Relaxed structures: In0.125Al0.125Ga0.75As/Al0.25Ga0.75As on GaAs(001)

Each layer is strained to the substrate's lattice, and an alloy is one quasirandom cell.

A superlattice of the two layers (Al10As48Ga34In4), relaxed in r2SCAN:
96
Lattice="7.9917 0 0 0 7.9917 0 0 0 34.254" pbc="T T T"
Al 0.018 0.022 0.719
Ga 3.976 0.019 0.737
In 0.023 3.978 0.718
Ga 3.972 3.975 0.738
As 6.001 0.099 2.097
As 1.992 0.002 2.193
As 5.905 3.899 2.182
As 2.085 3.998 2.278
Ga 5.977 1.979 3.646
In 5.985 6.017 3.636
Ga 2.013 1.982 3.653
Ga 2.018 6.013 3.659
As 3.996 1.982 5.084
As 7.991 1.996 5.061
As 0.089 5.994 5.142
As 3.915 6.003 5.164
Ga 0.016 0.017 6.518
Ga 3.985 0.015 6.52
Ga 0.014 3.977 6.517
Ga 3.984 3.975 6.519
As 2.013 0.013 7.931
As 2 3.984 7.949
As 5.993 3.997 7.929
As 5.983 7.988 7.911
Ga 2.013 1.988 9.34
Ga 5.977 1.985 9.335
Ga 2.016 6.006 9.344
Al 5.979 6.004 9.343
As 0.01 1.909 10.696
As -0.001 6.088 10.716
As 3.981 1.999 10.777
As 3.997 5.99 10.8
Al 0.023 0.016 12.205
Ga 3.979 0.014 12.212
In 0.022 3.985 12.22
Ga 3.974 3.979 12.218
As 6 0.093 13.578
As 2 0.001 13.671
As 5.897 3.906 13.678
As 2.094 4 13.765
Ga 2.019 1.98 15.132
Ga 5.971 1.975 15.127
Ga 2.028 6.016 15.142
In 5.982 6.021 15.134
As 7.991 1.99 16.531
As 3.996 1.971 16.576
As 0.099 5.999 16.624
As 3.913 6.014 16.666
Al 0.021 0.02 17.994
Ga 3.979 0.018 18.043
Ga 0.02 3.974 17.982
Ga 3.982 3.973 17.997
As 1.984 0.022 19.447
As 6.008 0.004 19.404
As 1.997 3.973 19.428
As 5.999 3.992 19.389
Ga 5.997 2.001 20.822
Al 1.996 5.99 20.815
Ga 5.996 5.991 20.813
Al 1.997 2.001 20.856
As 4.004 2 22.242
As 7.985 2 22.246
As 0 5.991 22.228
As 3.997 5.992 22.224
Ga 4.002 4.001 23.646
Ga 7.985 4.001 23.646
Ga 4.002 7.987 23.646
Ga 7.986 7.987 23.646
As 1.997 0.002 25.057
As 1.996 3.995 25.051
As 5.995 3.998 25.057
As 5.994 7.99 25.063
Al 1.991 2.003 26.466
Ga 5.996 2.003 26.468
Ga 1.993 5.989 26.461
Ga 5.997 5.989 26.465
As 3.994 2.008 27.868
As 7.99 1.998 27.888
As 3.998 5.985 27.863
As 7.987 5.995 27.882
Ga 3.999 4 29.292
Ga 7.986 4.001 29.301
Ga 4 7.988 29.253
Al 7.986 7.989 29.296
As 2.002 4.007 30.709
As 5.987 4 30.725
As 2.018 7.98 30.669
As 5.969 7.988 30.689
Al 2.014 1.981 32.069
Ga 5.962 1.983 32.119
Al 2.016 6.012 32.115
Ga 5.964 6.01 32.132
As 0.02 1.901 33.442
As 3.961 1.998 33.543
As 0.003 6.092 33.486
As 3.984 5.992 33.586
